Relaxed structures from a DFT study of these cases:
- pseudomorphic Mo on bare ZrN(100)
- Mo (Im-3m)

They can include metastable forms and reference structures, such as a clean host or a free molecule. Learned potentials proposed many of the starting structures, and made any amorphous part.

Whole layers (MoN8Zr8, net moment 2.1 μB), relaxed in r2SCAN+rVV10 with the first 4 atoms held:
17
Lattice="2.693 -1.7953 0 1.7953 2.693 0 0 0 38.1" pbc="T T F"
Zr 0 0 2
N 2.244 0.449 2
N 0 0 4.289
Zr 2.244 0.449 4.289
Zr 0 0 6.578
N 2.244 0.449 6.588
N 0 0 8.865
Zr 2.244 0.449 8.875
N 2.244 0.449 11.145
Zr 0 0 11.172
Zr 2.244 0.449 13.421
N 0 0 13.47
Zr 0 0 15.743
N 2.244 0.449 15.755
N 0 0 17.93
Zr 2.244 0.449 18.109
Mo 0 0 19.981

Whole layers (MoN8Zr8, net moment 3.5 μB), relaxed in r2SCAN+rVV10 with the first 4 atoms held:
17
Lattice="2.693 -1.7953 0 1.7953 2.693 0 0 0 38.1" pbc="T T F"
Zr 0 0 2
N 2.244 0.449 2
N 0 0 4.289
Zr 2.244 0.449 4.289
Zr 0 0 6.58
N 2.244 0.449 6.588
N 0 0 8.867
Zr 2.244 0.449 8.876
N 2.244 0.449 11.148
Zr 0 0 11.173
Zr 2.244 0.449 13.426
N 0 0 13.477
Zr 0 0 15.806
N 2.244 0.449 15.795
N 0 0 17.911
Zr 2.244 0.449 18.321
Mo 2.244 0.449 20.997

Whole layers (MoN8Zr8), relaxed in r2SCAN+rVV10 with the first 4 atoms held:
17
Lattice="2.693 -1.7953 0 1.7953 2.693 0 0 0 38.1" pbc="T T F"
Zr 0 0 2
N 2.244 0.449 2
N 0 0 4.289
Zr 2.244 0.449 4.289
Zr 0 0 6.578
N 2.244 0.449 6.592
N 0 0 8.838
Zr 2.244 0.449 8.893
Zr 0 0 11.127
N 2.244 0.449 11.182
Zr 2.244 0.449 13.447
N 0 0 13.454
N 2.244 0.449 15.672
Zr 0 0 15.755
Zr 2.244 0.449 17.964
N 0 0 18.36
Mo 1.347 -0.898 20.022

Whole layers (MoN8Zr8), relaxed in PBEsol with the first 4 atoms held:
17
Lattice="2.693 -1.7953 0 1.7953 2.693 0 0 0 38.1" pbc="T T F"
Zr 0 0 2
N 2.244 0.449 2
N 0 0 4.289
Zr 2.244 0.449 4.289
Zr 0 0 6.558
N 2.244 0.449 6.566
N 0 0 8.822
Zr 2.244 0.449 8.839
Zr 0 0 11.105
N 2.244 0.449 11.096
N 0 0 13.388
Zr 2.244 0.449 13.354
N 2.244 0.449 15.646
Zr 0 0 15.659
N 0 0 17.838
Zr 2.244 0.449 17.938
Mo 0 0 19.814

Whole layers (MoN8Zr8), relaxed in rev-vdW-DF2 with the first 4 atoms held:
17
Lattice="2.693 -1.7953 0 1.7953 2.693 0 0 0 38.1" pbc="T T F"
Zr 0 0 2
N 2.244 0.449 2
N 0 0 4.289
Zr 2.244 0.449 4.289
Zr 0 0 6.582
N 2.244 0.449 6.589
N 0 0 8.868
Zr 2.244 0.449 8.879
Zr 0 0 11.172
N 2.244 0.449 11.156
Zr 2.244 0.449 13.436
N 0 0 13.471
Zr 0 0 15.759
N 2.244 0.449 15.753
N 0 0 17.953
Zr 2.244 0.449 18.078
Mo 0 0 19.968

Whole layers (MoN8Zr8, net moment 0.8 μB), relaxed in RPBE with the first 4 atoms held:
17
Lattice="2.693 -1.7953 0 1.7953 2.693 0 0 0 38.1" pbc="T T F"
Zr 0 0 2
N 2.244 0.449 2
N 0 0 4.289
Zr 2.244 0.449 4.289
Zr 0 0 6.618
N 2.244 0.449 6.62
N 0 0 8.933
Zr 2.244 0.449 8.938
N 2.244 0.449 11.243
Zr 0 0 11.265
N 0 0 13.591
Zr 2.244 0.449 13.553
Zr 0 0 15.902
N 2.244 0.449 15.906
N 0 0 18.128
Zr 2.244 0.449 18.266
Mo 0 0 20.172

Whole layers (Mo2N8Zr8, net moment 0.4 μB), relaxed in r2SCAN+rVV10 with the first 4 atoms held:
18
Lattice="2.693 -1.7953 0 1.7953 2.693 0 0 0 38.1" pbc="T T F"
Zr 0 0 2
N 2.244 0.449 2
N 0 0 4.289
Zr 2.244 0.449 4.289
Zr 2.692 -1.795 6.584
N 2.243 0.45 6.585
N 2.691 -1.794 8.87
Zr 2.242 0.45 8.874
Zr 2.689 -1.793 11.172
N 2.241 0.451 11.15
Zr 2.24 0.452 13.434
N 2.689 -1.792 13.462
Zr 2.688 -1.792 15.731
N 2.239 0.452 15.774
N 2.688 -1.792 17.943
Zr 2.239 0.452 18.119
Mo 2.688 -1.792 20.096
Mo 2.239 0.453 21.344

Whole layers (Mo2N8Zr8, net moment 0.1 μB), relaxed in r2SCAN+rVV10 with the first 4 atoms held:
18
Lattice="2.693 -1.7953 0 1.7953 2.693 0 0 0 38.1" pbc="T T F"
Zr 0 0 2
N 2.244 0.449 2
N 0 0 4.289
Zr 2.244 0.449 4.289
N 2.244 0.449 6.584
Zr 1.795 2.693 6.587
Zr 2.244 0.448 8.877
N 1.795 2.692 8.859
Zr 1.795 2.692 11.147
N 2.244 0.448 11.173
N 1.794 2.691 13.426
Zr 2.243 0.446 13.455
Zr 0.001 0.001 15.723
N 2.243 0.447 15.796
N 0.001 0.001 17.973
Zr 2.248 0.455 18.053
Mo 1.357 -0.882 20.646
Mo 0.788 1.183 21.783

Whole layers (Mo2N8Zr8), relaxed in PBEsol with the first 4 atoms held:
18
Lattice="2.693 -1.7953 0 1.7953 2.693 0 0 0 38.1" pbc="T T F"
Zr 0 0 2
N 2.244 0.449 2
N 0 0 4.289
Zr 2.244 0.449 4.289
Zr 0 0 6.564
N 2.244 0.449 6.561
N 0 0 8.828
Zr 2.244 0.449 8.835
Zr 0 0 11.107
N 2.244 0.449 11.099
N 0 0 13.381
Zr 2.244 0.449 13.365
Zr 0 0 15.639
N 2.244 0.449 15.673
N 0 0 17.846
Zr 2.244 0.449 17.973
Mo 0 0 19.958
Mo 2.244 0.449 21.178

Whole layers (Mo2N8Zr8), relaxed in rev-vdW-DF2 with the first 4 atoms held:
18
Lattice="2.693 -1.7953 0 1.7953 2.693 0 0 0 38.1" pbc="T T F"
Zr 0 0 2
N 2.244 0.449 2
N 0 0 4.289
Zr 2.244 0.449 4.289
Zr 0 0 6.587
N 2.244 0.449 6.585
N 0 0 8.872
Zr 2.244 0.449 8.876
Zr 0 0 11.172
N 2.244 0.449 11.159
Zr 2.244 0.449 13.444
N 0 0 13.464
Zr 0 0 15.739
N 2.244 0.449 15.779
N 0 0 17.957
Zr 2.244 0.449 18.111
Mo 0 0 20.101
Mo 2.244 0.449 21.352

Whole layers (Mo2N8Zr8), relaxed in RPBE with the first 4 atoms held:
18
Lattice="2.693 -1.7953 0 1.7953 2.693 0 0 0 38.1" pbc="T T F"
Zr 0 0 2
N 2.244 0.449 2
N 0 0 4.289
Zr 2.244 0.449 4.289
Zr 0 0 6.621
N 2.244 0.449 6.618
N 0 0 8.934
Zr 2.244 0.449 8.936
N 2.244 0.449 11.246
Zr 0 0 11.263
N 0 0 13.582
Zr 2.244 0.449 13.56
Zr 0 0 15.883
N 2.244 0.449 15.927
N 0 0 18.127
Zr 2.244 0.449 18.301
Mo 0 0 20.306
Mo 2.244 0.449 21.586

Whole layers (Mo3N8Zr8, net moment 1.2 μB), relaxed in r2SCAN+rVV10 with the first 4 atoms held:
19
Lattice="2.693 -1.7953 0 1.7953 2.693 0 0 0 38.1" pbc="T T F"
Zr 0 0 2
N 2.244 0.449 2
N 0 0 4.289
Zr 2.244 0.449 4.289
Zr 2.693 -1.795 6.579
N 2.244 0.449 6.588
N 2.692 -1.795 8.869
Zr 2.243 0.449 8.875
N 2.243 0.45 11.14
Zr 2.692 -1.795 11.179
Zr 2.243 0.45 13.417
N 2.692 -1.794 13.478
Zr 2.692 -1.794 15.746
N 2.242 0.45 15.766
N 2.691 -1.794 17.933
Zr 2.242 0.45 18.14
Mo 2.691 -1.794 20.069
Mo 2.242 0.45 21.552
Mo 2.691 -1.794 22.94

Whole layers (Mo3N8Zr8), relaxed in PBEsol with the first 4 atoms held:
19
Lattice="2.693 -1.7953 0 1.7953 2.693 0 0 0 38.1" pbc="T T F"
Zr 0 0 2
N 2.244 0.449 2
N 0 0 4.289
Zr 2.244 0.449 4.289
Zr 0 0 6.559
N 2.244 0.449 6.565
N 0 0 8.824
Zr 2.244 0.449 8.838
Zr 0 0 11.109
N 2.244 0.449 11.092
Zr 2.244 0.449 13.348
N 0 0 13.391
Zr 0 0 15.651
N 2.244 0.449 15.666
N 0 0 17.836
Zr 2.244 0.449 17.986
Mo 0 0 19.933
Mo 2.244 0.449 21.394
Mo 0 0 22.735

Whole layers (Mo3N8Zr8), relaxed in rev-vdW-DF2 with the first 4 atoms held:
19
Lattice="2.693 -1.7953 0 1.7953 2.693 0 0 0 38.1" pbc="T T F"
Zr 0 0 2
N 2.244 0.449 2
N 0 0 4.289
Zr 2.244 0.449 4.289
Zr 0 0 6.582
N 2.244 0.449 6.588
N 0 0 8.869
Zr 2.244 0.449 8.878
Zr 0 0 11.174
N 2.244 0.449 11.15
Zr 2.244 0.449 13.426
N 0 0 13.472
Zr 0 0 15.748
N 2.244 0.449 15.768
N 0 0 17.945
Zr 2.244 0.449 18.12
Mo 0 0 20.071
Mo 2.244 0.449 21.548
Mo 0 0 22.918

Whole layers (Mo3N8Zr8), relaxed in RPBE with the first 4 atoms held:
19
Lattice="2.693 -1.7953 0 1.7953 2.693 0 0 0 38.1" pbc="T T F"
Zr 0 0 2
N 2.244 0.449 2
N 0 0 4.289
Zr 2.244 0.449 4.289
Zr 0 0 6.617
N 2.244 0.449 6.62
N 0 0 8.933
Zr 2.244 0.449 8.937
N 2.244 0.449 11.239
Zr 0 0 11.268
Zr 2.244 0.449 13.545
N 0 0 13.595
Zr 0 0 15.9
N 2.244 0.449 15.921
N 0 0 18.122
Zr 2.244 0.449 18.316
Mo 0 0 20.279
Mo 2.244 0.449 21.782
Mo 0 0 23.18
